Relaxed surfaces of SeTl2 (P63/mmc)

Miller indices refer to the conventional cell with roughly a = 4.0 Å, c = 14.1 Å. A slab's termination, or an adsorbate's site, needn't be the most stable one. Unless it was free, the lattice is the bulk crystal's, which may come from another functional.

A (0001) slab (2 Se and 4 Tl atoms), relaxed in r2SCAN+rVV10:
6
Lattice="4.124 0 0 -2.062 3.5715 0 0 0 24.7088" pbc="T T F"
Tl 0 2.381 7.17
Se 2.062 1.191 9.016
Tl 0 2.381 10.852
Tl 2.062 1.191 13.857
Se 0 2.381 15.693
Tl 2.062 1.191 17.539
